Relaxed surfaces of AlCo4Fe (P3m1)

Miller indices refer to the conventional cell with roughly a = 4.0 Å, c = 4.9 Å. A slab's termination, or an adsorbate's site, needn't be the most stable one. Unless it was free, the lattice is the bulk crystal's, which may come from another functional.

A (0001) slab (3 Al, 12 Co and 3 Fe atoms, net moment 29.4 μB), relaxed in r2SCAN with the first 6 atoms held:
18
Lattice="4.0079 0 0 -2.004 3.471 0 0 0 27.9855" pbc="T T F"
Al 0 0 11.972
Co 0 2.314 12.814
Fe 2.004 1.157 13.57
Co 0 0 14.427
Co 0 2.314 15.246
Co 2.004 1.157 16.013
Al 0 0 7.142
Co 0 2.314 8.048
Fe 2.004 1.157 8.489
Co 0 0 9.544
Co 0 2.314 10.348
Co 2.004 1.157 11.067
Al 0 0 16.906
Co 0 2.314 17.688
Fe 2.004 1.157 18.475
Co 0 0 19.48
Co 0 2.314 20.079
Co 2.004 1.157 20.786
